Relaxed surfaces of Ba6ZrS8 (Fm-3m)

Miller indices refer to the conventional cell with roughly a = 12.5 Å. A slab's termination, or an adsorbate's site, needn't be the most stable one. Unless it was free, the lattice is the bulk crystal's, which may come from another functional.

A (100) slab (12 Ba, 16 S and 2 Zr atoms), relaxed in r2SCAN with the first 15 atoms held:
30
Lattice="8.8968 0 0 0 8.8968 0 0 0 25.7446" pbc="T T F"
Ba 4.448 0 11.554
S 2.583 2.583 11.554
S 6.313 2.583 11.554
Ba 0 4.448 11.554
Zr 4.448 4.448 11.554
S 2.583 6.313 11.554
S 6.313 6.313 11.554
S 4.448 4.448 14.191
S 4.448 0 14.699
Ba 2.224 2.224 14.699
Ba 6.673 2.224 14.699
S 0 4.448 14.699
Ba 2.224 6.673 14.699
Ba 6.673 6.673 14.699
S 0 0 15.207
S 0 0 8.269
S 4.448 0 8.416
S 0 4.448 8.416
Ba 2.189 2.189 8.509
Ba 6.708 2.189 8.509
Ba 2.189 6.708 8.509
Ba 6.708 6.708 8.509
S 4.448 4.448 8.911
Zr 0 0 17.59
S 1.816 1.816 17.839
S 7.081 1.816 17.839
S 1.816 7.081 17.839
S 7.081 7.081 17.839
Ba 4.448 0 17.967
Ba 0 4.448 17.967

A (110) slab (18 Ba, 24 S and 3 Zr atoms), relaxed in r2SCAN:
45
Lattice="8.8968 0 0 0 12.5819 0 0 0 29.1452" pbc="T T F"
Ba 7.042 2.791 8.073
Ba 1.855 9.791 8.073
S 1.813 0.008 8.379
S 7.084 12.574 8.379
S 4.712 3.277 9.935
S 4.185 9.304 9.935
Ba 4.448 0 10.012
Zr 0 0 10.184
S 8.876 2.639 10.265
S 0.021 9.943 10.265
Ba 4.448 6.291 10.403
S 1.924 0.045 12.06
S 6.973 12.537 12.06
Ba 2.267 3.109 12.237
Ba 6.63 9.473 12.237
Ba 6.656 3.058 12.415
Ba 2.241 9.523 12.415
S 2.576 6.287 12.712
S 6.32 6.295 12.712
Ba 0 0 14.573
S 0 3.169 14.573
S 4.448 3.684 14.573
Ba 0 6.291 14.573
Zr 4.448 6.291 14.573
S 4.448 8.898 14.573
S 0 9.413 14.573
S 2.576 6.295 16.433
S 6.32 6.287 16.433
Ba 2.241 3.058 16.73
Ba 6.656 9.523 16.73
Ba 6.63 3.109 16.908
Ba 2.267 9.473 16.908
S 6.973 0.045 17.085
S 1.924 12.537 17.085
Ba 4.448 6.291 18.742
S 0.021 2.639 18.88
S 8.876 9.943 18.88
Zr 0 0 18.961
Ba 4.448 0 19.133
S 4.185 3.277 19.21
S 4.712 9.304 19.21
S 7.084 0.008 20.766
S 1.813 12.574 20.766
Ba 1.855 2.791 21.072
Ba 7.042 9.791 21.072

A (210) slab (24 Ba, 32 S and 4 Zr atoms), relaxed in r2SCAN with the first 28 atoms held:
60
Lattice="12.5819 0 0 -6.291 14.067 0 0 0 26.3286" pbc="T T F"
Ba 0 1.407 10.941
S 3.145 1.407 10.941
Ba 6.291 1.407 10.941
S 9.436 1.407 10.941
Ba -3.145 8.44 10.941
Ba 3.145 8.44 10.941
S 0 8.895 11.168
S 6.291 4.447 11.893
Ba 3.145 4.22 12.347
Ba 9.436 4.22 12.347
S -2.637 11.254 12.347
Zr 0 11.254 12.347
S 2.637 11.254 12.347
S 0 3.993 12.802
S 0 13.613 13.527
Ba 3.145 0 13.754
Ba 9.436 0 13.754
S -3.145 7.034 13.754
Ba 0 7.034 13.754
S 3.145 7.034 13.754
Ba 6.291 7.034 13.754
S 0 0.454 13.981
S 0 10.074 14.706
Zr 0 2.813 15.161
S 2.637 2.813 15.161
S 9.945 2.813 15.161
Ba -3.145 9.847 15.161
Ba 3.145 9.847 15.161
Ba 2.971 3.188 8.229
Ba 9.611 3.188 8.229
S -3.106 9.932 8.206
S 3.106 9.932 8.206
Ba 6.291 9.915 8.205
S 0 2.952 8.288
S 6.291 3.379 8.342
Ba 0 9.879 8.299
S 3.749 5.675 9.6
S 8.833 5.675 9.6
S 6.291 12.569 9.556
Ba -3.237 12.56 9.652
Ba 3.237 12.56 9.652
Zr 6.291 5.47 9.753
S 0 12.441 9.985
S 6.291 7.954 10.6
S 6.291 9.645 15.377
S 0 5.2 16.282
S 6.291 5.821 16.512
S -3.173 12.701 16.528
Ba 0 12.653 16.54
S 3.173 12.701 16.528
Ba 6.291 12.794 16.524
Ba 3.042 5.666 16.597
Ba 9.54 5.666 16.597
Zr 6.291 8.103 17.313
S 0 1.621 17.486
Ba 3.275 1.355 17.805
Ba 9.307 1.355 17.805
S 6.291 1.189 18.014
S 4.001 8.339 18.016
S 8.581 8.339 18.016

A (311) slab (18 Ba, 24 S and 3 Zr atoms), relaxed in r2SCAN with the first 19 atoms held:
45
Lattice="8.8968 0 0 -4.4484 14.7536 0 0 0 28.9244" pbc="T T F"
Ba 0 6.706 12.642
Zr 4.448 6.706 12.642
Ba -2.224 14.083 12.642
Ba 2.224 14.083 12.642
S 2.583 8.393 13.437
S 6.313 8.393 13.437
S 4.448 1.341 13.59
S 0 1.125 14.05
Ba 2.224 3.353 14.539
Ba 6.673 3.353 14.539
Ba 4.448 10.73 14.539
S 4.448 5.582 15.028
S 0 5.365 15.487
S -2.583 13.067 15.64
S 2.583 13.067 15.64
Zr 0 0 16.436
Ba 4.448 0 16.436
Ba -2.224 7.377 16.436
Ba 2.224 7.377 16.436
S 4.448 4.258 8.112
Ba 2.375 6.21 8.932
Ba 6.522 6.21 8.932
S 0 8.036 9.729
S 4.448 7.977 10.197
Ba 4.448 2.925 10.738
Ba -2.16 10.146 10.896
Ba 2.16 10.146 10.896
S 0 12.338 11.272
S 4.448 12.091 11.623
S 2.583 5.056 11.728
S 6.314 5.056 11.728
S 1.897 1.702 17.058
S 7 1.702 17.058
S 4.448 9.406 17.39
S 0 9.417 17.482
Ba 0 3.896 18.465
Ba -2.368 11.422 18.463
Ba 2.368 11.422 18.463
S 4.448 13.631 18.659
S -1.789 6.32 19.216
S 1.789 6.32 19.216
Zr 0 8.233 19.692
Ba 4.448 7.784 20.282
S -1.86 9.5 20.707
S 1.86 9.5 20.707
